Relaxed structures from a DFT study of IrH(PF3)3 adsorbed on Ir(111) precovered with 5.6 CO per nm²

They can include metastable forms and reference structures, such as a clean host or a free molecule. Learned potentials proposed many of the starting structures, and made any amorphous part.

A slab (C9F9HIr151O9P3), relaxed in rev-vdW-DF2 with the first 100 atoms held:
182
Lattice="13.643 0 0 -6.8215 11.8152 0 0 0 30" pbc="T T F"
Ir 1.364 0.788 6
Ir 4.093 0.788 6
Ir 6.821 0.788 6
Ir 9.55 0.788 6
Ir 12.279 0.788 6
Ir 0 3.151 6
Ir 2.729 3.151 6
Ir 5.457 3.151 6
Ir 8.186 3.151 6
Ir 10.914 3.151 6
Ir -1.364 5.514 6
Ir 1.364 5.514 6
Ir 4.093 5.514 6
Ir 6.822 5.514 6
Ir 9.55 5.514 6
Ir -2.729 7.877 6
Ir 0 7.877 6
Ir 2.729 7.877 6
Ir 5.457 7.877 6
Ir 8.186 7.877 6
Ir -4.093 10.24 6
Ir -1.364 10.24 6
Ir 1.364 10.24 6
Ir 4.093 10.24 6
Ir 6.822 10.24 6
Ir 0 0 8.228
Ir 2.729 0 8.228
Ir 5.457 0 8.228
Ir 8.186 0 8.228
Ir 10.914 0 8.228
Ir -1.364 2.363 8.228
Ir 1.364 2.363 8.228
Ir 4.093 2.363 8.228
Ir 6.822 2.363 8.228
Ir 9.55 2.363 8.228
Ir -2.729 4.726 8.228
Ir 0 4.726 8.228
Ir 2.729 4.726 8.228
Ir 5.457 4.726 8.228
Ir 8.186 4.726 8.228
Ir -4.093 7.089 8.228
Ir -1.364 7.089 8.228
Ir 1.364 7.089 8.228
Ir 4.093 7.089 8.228
Ir 6.821 7.089 8.228
Ir -5.457 9.452 8.228
Ir -2.729 9.452 8.228
Ir 0 9.452 8.228
Ir 2.729 9.452 8.228
Ir 5.457 9.452 8.228
Ir 0 1.575 10.456
Ir 2.729 1.575 10.456
Ir 5.457 1.575 10.456
Ir 8.186 1.575 10.456
Ir 10.914 1.575 10.456
Ir -1.364 3.938 10.456
Ir 1.364 3.938 10.456
Ir 4.093 3.938 10.456
Ir 6.822 3.938 10.456
Ir 9.55 3.938 10.456
Ir -2.729 6.301 10.456
Ir 0 6.301 10.456
Ir 2.729 6.301 10.456
Ir 5.457 6.301 10.456
Ir 8.186 6.301 10.456
Ir -4.093 8.665 10.456
Ir -1.364 8.665 10.456
Ir 1.364 8.665 10.456
Ir 4.093 8.665 10.456
Ir 6.821 8.665 10.456
Ir -5.457 11.027 10.456
Ir -2.729 11.027 10.456
Ir 0 11.027 10.456
Ir 2.729 11.027 10.456
Ir 5.457 11.027 10.456
Ir 1.364 0.788 12.684
Ir 4.093 0.788 12.684
Ir 6.821 0.788 12.684
Ir 9.55 0.788 12.684
Ir 12.279 0.788 12.684
Ir 0 3.151 12.684
Ir 2.729 3.151 12.684
Ir 5.457 3.151 12.684
Ir 8.186 3.151 12.684
Ir 10.914 3.151 12.684
Ir -1.364 5.514 12.684
Ir 1.364 5.514 12.684
Ir 4.093 5.514 12.684
Ir 6.822 5.514 12.684
Ir 9.55 5.514 12.684
Ir -2.729 7.877 12.684
Ir 0 7.877 12.684
Ir 2.729 7.877 12.684
Ir 5.457 7.877 12.684
Ir 8.186 7.877 12.684
Ir -4.093 10.24 12.684
Ir -1.364 10.24 12.684
Ir 1.364 10.24 12.684
Ir 4.093 10.24 12.684
Ir 6.822 10.24 12.684
Ir 5.473 0.011 14.868
Ir 13.627 0.009 14.867
Ir -1.375 2.383 14.898
Ir 1.378 2.355 14.89
Ir 4.081 2.353 14.892
Ir 6.832 2.382 14.898
Ir 9.551 2.373 14.893
Ir -0.011 4.728 14.899
Ir 2.729 4.729 14.895
Ir 5.469 4.728 14.901
Ir -1.364 7.082 14.9
Ir 1.38 7.087 14.922
Ir 4.08 7.089 14.919
Ir 6.825 7.081 14.902
Ir -5.453 9.447 14.905
Ir -2.73 9.447 14.904
Ir 0.014 9.442 14.894
Ir 5.443 9.443 14.894
Ir -4.092 11.812 14.886
Ir 1.378 11.81 14.896
Ir 4.081 11.809 14.896
Ir -2.733 4.736 14.959
Ir 8.191 4.735 14.958
Ir -4.091 7.094 14.959
Ir 2.731 9.445 14.962
Ir 5.45 1.55 17.04
Ir 0.006 1.551 17.038
Ir 8.166 1.562 17.048
Ir 10.932 1.563 17.049
Ir 1.386 3.894 17.039
Ir 4.069 3.898 17.041
Ir -1.358 8.687 17.05
Ir 6.81 8.684 17.049
Ir -0.021 11.047 17.043
Ir 5.48 11.047 17.045
Ir 0.007 6.293 17.054
Ir 5.45 6.296 17.051
Ir -5.532 11.04 17.069
Ir -2.656 11.042 17.067
Ir -4.091 8.736 17.151
Ir 2.723 1.537 17.314
Ir -1.314 3.91 17.289
Ir 6.765 3.909 17.29
Ir 9.548 3.892 17.268
Ir 2.726 6.243 17.289
Ir -2.692 6.349 17.287
Ir 8.147 6.348 17.287
Ir 1.322 8.669 17.286
Ir 4.132 8.669 17.29
Ir 2.725 11.078 17.296
H -4.09 9.132 18.834
C 9.551 3.661 19.105
C -1.088 3.82 19.123
C 6.543 3.825 19.125
C 2.734 5.919 19.11
C -2.564 6.5 19.123
C 8.034 6.501 19.124
C 1.167 8.618 19.126
C 4.292 8.624 19.128
C 2.73 11.357 19.125
Ir -4.092 11.029 19.267
P 2.726 1.51 19.763
F 1.46 2.46 19.933
F 3.99 2.464 19.931
O 2.736 5.696 20.245
O 9.55 3.516 20.252
O -0.969 3.783 20.271
O 6.423 3.792 20.273
O -2.495 6.583 20.274
O 7.973 6.584 20.276
O 1.108 8.582 20.279
O 4.351 8.591 20.282
O 2.733 11.533 20.268
F -1.61 9.304 20.441
F 7.072 9.297 20.432
P -5.802 10.648 20.625
P -2.38 10.656 20.626
F -1.158 11.642 20.612
F 6.619 11.634 20.62
F 2.728 1.27 21.383
F -5.571 10.566 22.17
F -2.609 10.584 22.171

A slab (C9F9HIr151O9P3), relaxed in rev-vdW-DF2 with the first 100 atoms held:
182
Lattice="13.643 0 0 -6.8215 11.8152 0 0 0 30" pbc="T T F"
Ir 1.364 0.788 6
Ir 4.093 0.788 6
Ir 6.821 0.788 6
Ir 9.55 0.788 6
Ir 12.279 0.788 6
Ir 0 3.151 6
Ir 2.729 3.151 6
Ir 5.457 3.151 6
Ir 8.186 3.151 6
Ir 10.914 3.151 6
Ir -1.364 5.514 6
Ir 1.364 5.514 6
Ir 4.093 5.514 6
Ir 6.822 5.514 6
Ir 9.55 5.514 6
Ir -2.729 7.877 6
Ir 0 7.877 6
Ir 2.729 7.877 6
Ir 5.457 7.877 6
Ir 8.186 7.877 6
Ir -4.093 10.24 6
Ir -1.364 10.24 6
Ir 1.364 10.24 6
Ir 4.093 10.24 6
Ir 6.822 10.24 6
Ir 0 0 8.228
Ir 2.729 0 8.228
Ir 5.457 0 8.228
Ir 8.186 0 8.228
Ir 10.914 0 8.228
Ir -1.364 2.363 8.228
Ir 1.364 2.363 8.228
Ir 4.093 2.363 8.228
Ir 6.822 2.363 8.228
Ir 9.55 2.363 8.228
Ir -2.729 4.726 8.228
Ir 0 4.726 8.228
Ir 2.729 4.726 8.228
Ir 5.457 4.726 8.228
Ir 8.186 4.726 8.228
Ir -4.093 7.089 8.228
Ir -1.364 7.089 8.228
Ir 1.364 7.089 8.228
Ir 4.093 7.089 8.228
Ir 6.821 7.089 8.228
Ir -5.457 9.452 8.228
Ir -2.729 9.452 8.228
Ir 0 9.452 8.228
Ir 2.729 9.452 8.228
Ir 5.457 9.452 8.228
Ir 0 1.575 10.456
Ir 2.729 1.575 10.456
Ir 5.457 1.575 10.456
Ir 8.186 1.575 10.456
Ir 10.914 1.575 10.456
Ir -1.364 3.938 10.456
Ir 1.364 3.938 10.456
Ir 4.093 3.938 10.456
Ir 6.822 3.938 10.456
Ir 9.55 3.938 10.456
Ir -2.729 6.301 10.456
Ir 0 6.301 10.456
Ir 2.729 6.301 10.456
Ir 5.457 6.301 10.456
Ir 8.186 6.301 10.456
Ir -4.093 8.665 10.456
Ir -1.364 8.665 10.456
Ir 1.364 8.665 10.456
Ir 4.093 8.665 10.456
Ir 6.821 8.665 10.456
Ir -5.457 11.027 10.456
Ir -2.729 11.027 10.456
Ir 0 11.027 10.456
Ir 2.729 11.027 10.456
Ir 5.457 11.027 10.456
Ir 1.364 0.788 12.684
Ir 4.093 0.788 12.684
Ir 6.821 0.788 12.684
Ir 9.55 0.788 12.684
Ir 12.279 0.788 12.684
Ir 0 3.151 12.684
Ir 2.729 3.151 12.684
Ir 5.457 3.151 12.684
Ir 8.186 3.151 12.684
Ir 10.914 3.151 12.684
Ir -1.364 5.514 12.684
Ir 1.364 5.514 12.684
Ir 4.093 5.514 12.684
Ir 6.822 5.514 12.684
Ir 9.55 5.514 12.684
Ir -2.729 7.877 12.684
Ir 0 7.877 12.684
Ir 2.729 7.877 12.684
Ir 5.457 7.877 12.684
Ir 8.186 7.877 12.684
Ir -4.093 10.24 12.684
Ir -1.364 10.24 12.684
Ir 1.364 10.24 12.684
Ir 4.093 10.24 12.684
Ir 6.822 10.24 12.684
Ir 8.176 -0.001 14.907
Ir 1.364 2.369 14.882
Ir 4.114 2.361 14.892
Ir 6.825 2.386 14.916
Ir 9.55 2.375 14.894
Ir 12.273 2.368 14.889
Ir -0.009 4.744 14.913
Ir 2.724 4.74 14.889
Ir 5.465 4.735 14.892
Ir 8.193 4.72 14.918
Ir -4.086 7.08 14.899
Ir -1.364 7.075 14.925
Ir 1.384 7.08 14.937
Ir 4.091 7.102 14.912
Ir 6.82 7.098 14.899
Ir -2.723 9.448 14.895
Ir 0.008 9.446 14.903
Ir 2.738 9.441 14.898
Ir 8.171 9.443 14.897
Ir -4.091 11.808 14.891
Ir -1.359 11.802 14.888
Ir 4.099 11.808 14.905
Ir 6.81 11.804 14.892
Ir -2.714 4.728 14.957
Ir 5.461 9.458 14.956
Ir 8.197 1.546 17.049
Ir 0.041 1.574 17.044
Ir 2.714 1.581 17.048
Ir 10.893 1.559 17.045
Ir 1.385 3.899 17.047
Ir 4.071 3.91 17.036
Ir 5.473 6.306 17.044
Ir 8.171 6.318 17.046
Ir -4.084 8.698 17.048
Ir 5.446 1.579 17.11
Ir -1.365 8.69 17.053
Ir 1.345 8.711 17.068
Ir -5.431 11.049 17.055
Ir -2.759 11.031 17.12
Ir 2.691 11.048 17.062
Ir -0.002 11.026 17.179
Ir -1.335 3.886 17.288
Ir 9.528 3.902 17.265
Ir 6.78 3.959 17.3
Ir -2.759 6.344 17.282
Ir 0.01 6.327 17.267
Ir 2.756 6.262 17.287
Ir 4.06 8.683 17.274
Ir 6.861 8.657 17.292
Ir 5.464 11.088 17.294
H 5.685 1.644 18.8
C -1.111 3.58 19.098
C 9.516 3.735 19.104
C 6.551 4.082 19.123
C 3.064 5.934 19.083
C 0.138 6.337 19.108
C -2.954 6.432 19.113
C 7.04 8.539 19.126
C 3.887 8.799 19.11
C 5.545 11.386 19.116
Ir -1.509 11.773 19.396
F 8.311 1.163 20.221
O -0.97 3.375 20.228
O 3.27 5.723 20.202
F 3.584 2.605 20.33
O 9.52 3.642 20.256
O 6.385 4.131 20.269
O 0.235 6.31 20.26
O -3.09 6.459 20.262
O 7.146 8.469 20.276
F -1.208 8.606 20.252
O 3.779 8.884 20.259
F -3.517 9.322 20.267
O 5.605 11.582 20.255
P -2.071 9.896 20.406
P 7.172 0.163 20.62
F 2.277 0.608 20.566
P 3.776 1.074 20.588
F 1.208 10.68 20.819
F -2.034 9.985 21.975
F 7.026 0.571 22.129
F 3.975 1.118 22.142

A slab (C9F9HIr151O9P3), relaxed in rev-vdW-DF2 with the first 100 atoms held:
182
Lattice="13.643 0 0 -6.8215 11.8152 0 0 0 30" pbc="T T F"
Ir 1.364 0.788 6
Ir 4.093 0.788 6
Ir 6.821 0.788 6
Ir 9.55 0.788 6
Ir 12.279 0.788 6
Ir 0 3.151 6
Ir 2.729 3.151 6
Ir 5.457 3.151 6
Ir 8.186 3.151 6
Ir 10.914 3.151 6
Ir -1.364 5.514 6
Ir 1.364 5.514 6
Ir 4.093 5.514 6
Ir 6.822 5.514 6
Ir 9.55 5.514 6
Ir -2.729 7.877 6
Ir 0 7.877 6
Ir 2.729 7.877 6
Ir 5.457 7.877 6
Ir 8.186 7.877 6
Ir -4.093 10.24 6
Ir -1.364 10.24 6
Ir 1.364 10.24 6
Ir 4.093 10.24 6
Ir 6.822 10.24 6
Ir 0 0 8.228
Ir 2.729 0 8.228
Ir 5.457 0 8.228
Ir 8.186 0 8.228
Ir 10.914 0 8.228
Ir -1.364 2.363 8.228
Ir 1.364 2.363 8.228
Ir 4.093 2.363 8.228
Ir 6.822 2.363 8.228
Ir 9.55 2.363 8.228
Ir -2.729 4.726 8.228
Ir 0 4.726 8.228
Ir 2.729 4.726 8.228
Ir 5.457 4.726 8.228
Ir 8.186 4.726 8.228
Ir -4.093 7.089 8.228
Ir -1.364 7.089 8.228
Ir 1.364 7.089 8.228
Ir 4.093 7.089 8.228
Ir 6.821 7.089 8.228
Ir -5.457 9.452 8.228
Ir -2.729 9.452 8.228
Ir 0 9.452 8.228
Ir 2.729 9.452 8.228
Ir 5.457 9.452 8.228
Ir 0 1.575 10.456
Ir 2.729 1.575 10.456
Ir 5.457 1.575 10.456
Ir 8.186 1.575 10.456
Ir 10.914 1.575 10.456
Ir -1.364 3.938 10.456
Ir 1.364 3.938 10.456
Ir 4.093 3.938 10.456
Ir 6.822 3.938 10.456
Ir 9.55 3.938 10.456
Ir -2.729 6.301 10.456
Ir 0 6.301 10.456
Ir 2.729 6.301 10.456
Ir 5.457 6.301 10.456
Ir 8.186 6.301 10.456
Ir -4.093 8.665 10.456
Ir -1.364 8.665 10.456
Ir 1.364 8.665 10.456
Ir 4.093 8.665 10.456
Ir 6.821 8.665 10.456
Ir -5.457 11.027 10.456
Ir -2.729 11.027 10.456
Ir 0 11.027 10.456
Ir 2.729 11.027 10.456
Ir 5.457 11.027 10.456
Ir 1.364 0.788 12.684
Ir 4.093 0.788 12.684
Ir 6.821 0.788 12.684
Ir 9.55 0.788 12.684
Ir 12.279 0.788 12.684
Ir 0 3.151 12.684
Ir 2.729 3.151 12.684
Ir 5.457 3.151 12.684
Ir 8.186 3.151 12.684
Ir 10.914 3.151 12.684
Ir -1.364 5.514 12.684
Ir 1.364 5.514 12.684
Ir 4.093 5.514 12.684
Ir 6.822 5.514 12.684
Ir 9.55 5.514 12.684
Ir -2.729 7.877 12.684
Ir 0 7.877 12.684
Ir 2.729 7.877 12.684
Ir 5.457 7.877 12.684
Ir 8.186 7.877 12.684
Ir -4.093 10.24 12.684
Ir -1.364 10.24 12.684
Ir 1.364 10.24 12.684
Ir 4.093 10.24 12.684
Ir 6.822 10.24 12.684
Ir 5.473 0.018 14.863
Ir 8.19 0.003 14.89
Ir 10.909 0.004 14.885
Ir 13.634 0.013 14.861
Ir -1.373 2.384 14.899
Ir 1.379 2.362 14.896
Ir 4.083 2.354 14.896
Ir 6.843 2.377 14.928
Ir 9.538 2.374 14.919
Ir -0.009 4.735 14.924
Ir 2.719 4.733 14.901
Ir 5.458 4.723 14.898
Ir 8.194 4.717 14.926
Ir -4.08 7.098 14.927
Ir -1.359 7.072 14.92
Ir 4.078 7.096 14.912
Ir 6.824 7.08 14.888
Ir -2.724 9.448 14.903
Ir 0.008 9.436 14.897
Ir 2.732 9.432 14.914
Ir 5.451 9.445 14.885
Ir -5.452 9.456 14.901
Ir -4.092 11.813 14.887
Ir -2.715 4.737 14.96
Ir 1.383 7.093 14.965
Ir 0.006 1.542 17.041
Ir 5.436 1.553 17.044
Ir 4.066 3.889 17.042
Ir 5.483 6.321 17.046
Ir -0.037 11.031 17.033
Ir 2.76 11.045 17.045
Ir 5.47 11.051 17.043
Ir 10.925 1.53 17.055
Ir 1.393 3.888 17.053
Ir 8.147 6.335 17.062
Ir -1.369 8.689 17.053
Ir 6.825 8.655 17.051
Ir -5.534 11.033 17.067
Ir -2.665 11.037 17.066
Ir -4.114 8.723 17.15
Ir 2.723 1.529 17.314
Ir 8.171 1.52 17.297
Ir -1.341 3.878 17.286
Ir 9.534 3.928 17.253
Ir 6.765 3.957 17.295
Ir -2.761 6.349 17.287
Ir 0.005 6.297 17.258
Ir 2.769 6.253 17.285
Ir 1.354 8.723 17.282
Ir 4.137 8.696 17.296
H -4.13 9.09 18.829
C 8.172 1.219 19.12
C -1.205 3.582 19.109
C 9.49 3.894 19.102
C 6.501 4.102 19.12
C 3.012 5.995 19.103
C 0.02 6.325 19.108
C -2.967 6.587 19.108
C 4.325 8.812 19.128
C 1.321 9.041 19.105
Ir -4.097 10.965 19.267
P 2.769 1.449 19.776
F 4.107 2.298 19.945
F 1.582 2.505 19.947
O -1.141 3.393 20.247
O 3.171 5.83 20.236
O -3.122 6.735 20.245
O 1.32 9.255 20.241
O 8.179 1.02 20.259
O 9.457 3.87 20.256
O 6.331 4.207 20.258
O 0.034 6.346 20.263
O 4.426 8.889 20.277
F -1.594 9.211 20.355
F 7.275 9.054 20.528
F 6.528 11.332 20.54
P -5.784 10.506 20.632
P -2.396 10.536 20.618
F -1.195 11.54 20.692
F 2.732 1.206 21.393
F -2.646 10.349 22.151
F -5.578 10.565 22.181

A slab (C9F9HIr151O9P3), relaxed in rev-vdW-DF2 with the first 100 atoms held:
182
Lattice="13.643 0 0 -6.8215 11.8152 0 0 0 30" pbc="T T F"
Ir 1.364 0.788 6
Ir 4.093 0.788 6
Ir 6.821 0.788 6
Ir 9.55 0.788 6
Ir 12.279 0.788 6
Ir 0 3.151 6
Ir 2.729 3.151 6
Ir 5.457 3.151 6
Ir 8.186 3.151 6
Ir 10.914 3.151 6
Ir -1.364 5.514 6
Ir 1.364 5.514 6
Ir 4.093 5.514 6
Ir 6.822 5.514 6
Ir 9.55 5.514 6
Ir -2.729 7.877 6
Ir 0 7.877 6
Ir 2.729 7.877 6
Ir 5.457 7.877 6
Ir 8.186 7.877 6
Ir -4.093 10.24 6
Ir -1.364 10.24 6
Ir 1.364 10.24 6
Ir 4.093 10.24 6
Ir 6.822 10.24 6
Ir 0 0 8.228
Ir 2.729 0 8.228
Ir 5.457 0 8.228
Ir 8.186 0 8.228
Ir 10.914 0 8.228
Ir -1.364 2.363 8.228
Ir 1.364 2.363 8.228
Ir 4.093 2.363 8.228
Ir 6.822 2.363 8.228
Ir 9.55 2.363 8.228
Ir -2.729 4.726 8.228
Ir 0 4.726 8.228
Ir 2.729 4.726 8.228
Ir 5.457 4.726 8.228
Ir 8.186 4.726 8.228
Ir -4.093 7.089 8.228
Ir -1.364 7.089 8.228
Ir 1.364 7.089 8.228
Ir 4.093 7.089 8.228
Ir 6.821 7.089 8.228
Ir -5.457 9.452 8.228
Ir -2.729 9.452 8.228
Ir 0 9.452 8.228
Ir 2.729 9.452 8.228
Ir 5.457 9.452 8.228
Ir 0 1.575 10.456
Ir 2.729 1.575 10.456
Ir 5.457 1.575 10.456
Ir 8.186 1.575 10.456
Ir 10.914 1.575 10.456
Ir -1.364 3.938 10.456
Ir 1.364 3.938 10.456
Ir 4.093 3.938 10.456
Ir 6.822 3.938 10.456
Ir 9.55 3.938 10.456
Ir -2.729 6.301 10.456
Ir 0 6.301 10.456
Ir 2.729 6.301 10.456
Ir 5.457 6.301 10.456
Ir 8.186 6.301 10.456
Ir -4.093 8.665 10.456
Ir -1.364 8.665 10.456
Ir 1.364 8.665 10.456
Ir 4.093 8.665 10.456
Ir 6.821 8.665 10.456
Ir -5.457 11.027 10.456
Ir -2.729 11.027 10.456
Ir 0 11.027 10.456
Ir 2.729 11.027 10.456
Ir 5.457 11.027 10.456
Ir 1.364 0.788 12.684
Ir 4.093 0.788 12.684
Ir 6.821 0.788 12.684
Ir 9.55 0.788 12.684
Ir 12.279 0.788 12.684
Ir 0 3.151 12.684
Ir 2.729 3.151 12.684
Ir 5.457 3.151 12.684
Ir 8.186 3.151 12.684
Ir 10.914 3.151 12.684
Ir -1.364 5.514 12.684
Ir 1.364 5.514 12.684
Ir 4.093 5.514 12.684
Ir 6.822 5.514 12.684
Ir 9.55 5.514 12.684
Ir -2.729 7.877 12.684
Ir 0 7.877 12.684
Ir 2.729 7.877 12.684
Ir 5.457 7.877 12.684
Ir 8.186 7.877 12.684
Ir -4.093 10.24 12.684
Ir -1.364 10.24 12.684
Ir 1.364 10.24 12.684
Ir 4.093 10.24 12.684
Ir 6.822 10.24 12.684
Ir 2.729 0.007 14.92
Ir 5.452 0.001 14.902
Ir 8.184 0.014 14.896
Ir 10.917 0 14.89
Ir -1.357 2.376 14.894
Ir 1.365 2.362 14.897
Ir 4.087 2.361 14.918
Ir 9.541 2.368 14.894
Ir -2.723 4.74 14.918
Ir -0.014 4.718 14.911
Ir 2.733 4.725 14.895
Ir 5.465 4.72 14.898
Ir 8.182 4.716 14.894
Ir -4.086 7.087 14.894
Ir -1.369 7.078 14.911
Ir 1.372 7.09 14.923
Ir 4.076 7.087 14.904
Ir 6.819 7.095 14.893
Ir -2.724 9.449 14.884
Ir 0.013 9.447 14.9
Ir 2.723 9.442 14.899
Ir 8.16 9.446 14.906
Ir 5.462 9.456 14.92
Ir 6.815 11.803 14.908
Ir 6.834 2.368 14.962
Ir 10.928 1.579 17.04
Ir 4.111 3.954 17.049
Ir 5.455 6.304 17.044
Ir 8.193 6.31 17.041
Ir -4.079 8.692 17.041
Ir 0.01 11.019 17.049
Ir 2.718 11.03 17.044
Ir -0.012 1.569 17.107
Ir 5.447 1.567 17.135
Ir 1.366 3.958 17.112
Ir 9.549 3.954 17.051
Ir -0.002 6.299 17.07
Ir -1.372 8.689 17.051
Ir 4.09 8.662 17.054
Ir -5.459 10.998 17.062
Ir -2.738 11.008 17.118
Ir 2.755 1.553 17.273
Ir 8.221 1.567 17.295
Ir -1.387 3.947 17.283
Ir 6.823 3.984 17.302
Ir 2.743 6.281 17.293
Ir -2.74 6.35 17.31
Ir 6.826 8.645 17.299
Ir 1.354 8.691 17.294
Ir 5.438 11.047 17.289
C 1.343 2.381 18.534
H 5.516 1.533 18.862
C 8.541 1.632 19.111
C -1.469 3.821 19.126
C 6.864 4.261 19.123
C 2.799 6.179 19.135
C -2.87 6.548 19.139
C 6.761 8.418 19.127
C 1.424 8.778 19.132
C 5.135 11.15 19.11
Ir 4.111 0.518 19.438
O 1.215 2.487 19.729
O 8.76 1.729 20.244
O 4.91 11.213 20.242
F -5.873 11.433 20.165
O -1.547 3.746 20.275
O 6.904 4.441 20.267
O 2.821 6.14 20.289
O -2.959 6.692 20.284
O 6.694 8.266 20.273
O 1.502 8.818 20.285
F -4.318 9.601 20.265
F 3.947 3.682 20.368
P -4.354 11.162 20.379
F 0.275 11.312 20.403
F -1.336 9.529 20.456
P -1.258 11.088 20.586
P 4.036 2.222 20.915
F 5.314 2.385 21.813
F -4.346 11.253 21.947
F 2.954 2.277 22.038
F -1.322 11.179 22.152
